Relaxed surfaces of HfPdAu2 (Pmmn)

Miller indices refer to the conventional cell with roughly a = 4.8 Å, b = 5.8 Å, c = 5.1 Å. A slab's termination, or an adsorbate's site, needn't be the most stable one. Unless it was free, the lattice is the bulk crystal's, which may come from another functional.

A (001) slab (12 Au, 6 Hf and 6 Pd atoms), relaxed in r2SCAN:
24
Lattice="4.8033 0 0 0 5.7054 0 0 0 28.4889" pbc="T T F"
Au 1.201 2.865 7.575
Au 1.201 5.693 7.575
Pd 3.602 4.279 8.4
Hf 3.602 1.426 8.477
Pd 1.201 1.426 10.044
Hf 1.201 4.279 9.96
Au 3.602 2.864 10.91
Au 3.602 5.694 10.91
Au 1.201 0.01 12.546
Au 1.201 2.843 12.546
Hf 3.602 1.426 13.499
Pd 3.602 4.279 13.478
Pd 1.201 1.426 15.01
Hf 1.201 4.279 14.99
Au 3.602 2.863 15.943
Au 3.602 5.695 15.943
Au 1.201 0.012 17.579
Au 1.201 2.841 17.579
Pd 3.602 4.279 18.445
Hf 3.602 1.426 18.529
Hf 1.201 4.279 20.012
Pd 1.201 1.426 20.089
Au 3.602 0.013 20.914
Au 3.602 2.84 20.914

A (100) slab (12 Au, 6 Hf and 6 Pd atoms), relaxed in r2SCAN:
24
Lattice="5.0271 0 0 0 5.7054 0 0 0 27.0083" pbc="T T F"
Au 3.303 2.868 7.428
Au 3.303 5.69 7.428
Pd 0.754 4.279 7.562
Hf 0.719 1.426 7.664
Hf 4.288 4.279 9.817
Au 1.727 0.007 9.933
Pd 4.294 1.426 9.943
Au 1.727 2.846 9.933
Hf 0.759 1.426 12.32
Au 3.323 2.875 12.301
Pd 0.75 4.279 12.293
Au 3.323 5.683 12.301
Au 1.704 0.023 14.707
Pd 4.277 1.426 14.715
Au 1.704 2.83 14.707
Hf 4.268 4.279 14.689
Au 3.3 2.859 17.075
Pd 0.733 4.279 17.066
Au 3.3 5.699 17.075
Hf 0.739 1.426 17.191
Hf 4.308 4.279 19.345
Pd 4.274 1.426 19.446
Au 1.724 0.015 19.58
Au 1.724 2.838 19.58

A (021) slab (20 Au, 10 Hf and 10 Pd atoms), relaxed in r2SCAN:
40
Lattice="4.8033 0 0 0 11.5602 0 0 0 25.739" pbc="T T F"
Pd 3.602 1.453 7.628
Au 3.602 4.293 7.567
Au 3.602 10.102 7.56
Hf 3.602 7.201 7.822
Au 1.201 5.721 8.116
Pd 1.201 8.55 8.24
Au 1.201 11.517 8.156
Hf 1.201 2.776 8.336
Hf 3.602 0.053 9.97
Au 3.602 2.916 10.057
Pd 3.602 5.805 10.066
Au 3.602 8.671 10.119
Hf 1.201 7.149 10.649
Pd 1.201 1.373 10.727
Au 1.201 10.113 10.737
Au 1.201 4.291 10.792
Au 3.602 1.46 12.477
Au 3.602 7.271 12.527
Pd 3.602 10.194 12.529
Hf 3.602 4.42 12.552
Pd 1.201 5.739 13.21
Au 1.201 8.662 13.212
Hf 1.201 11.513 13.187
Au 1.201 2.912 13.262
Au 3.602 0.081 14.947
Pd 3.602 2.999 15.012
Au 3.602 5.819 15.002
Hf 3.602 8.784 15.09
Au 1.201 7.261 15.62
Au 1.201 1.456 15.682
Pd 1.201 10.127 15.673
Hf 1.201 4.319 15.769
Hf 3.602 1.596 17.403
Pd 3.602 7.383 17.499
Au 3.602 4.416 17.583
Au 3.602 10.211 17.623
Hf 1.201 8.731 17.917
Pd 1.201 2.919 18.111
Au 1.201 0.08 18.172
Au 1.201 5.831 18.179

A (011) slab (12 Au, 6 Hf and 6 Pd atoms), relaxed in r2SCAN:
24
Lattice="4.8033 0 0 0 7.6042 0 0 0 25.5532" pbc="T T F"
Pd 3.602 2.737 7.632
Au 1.201 1.236 7.688
Au 3.602 5.446 8.423
Hf 1.201 3.773 8.746
Hf 3.602 0.588 9.329
Au 1.201 6.563 9.448
Au 3.602 3.29 10.37
Pd 1.201 1.591 10.557
Pd 3.602 6.028 11.245
Au 1.201 4.333 11.535
Au 3.602 1.107 12.144
Hf 1.201 7.027 12.336
Hf 3.602 3.901 13.217
Au 1.201 2.216 13.409
Au 3.602 6.594 14.018
Pd 1.201 4.9 14.308
Pd 3.602 1.732 14.996
Au 1.201 0.034 15.183
Au 3.602 4.365 16.106
Hf 1.201 2.735 16.224
Hf 3.602 7.154 16.807
Au 1.201 5.481 17.13
Pd 1.201 0.587 17.922
Au 3.602 2.087 17.865
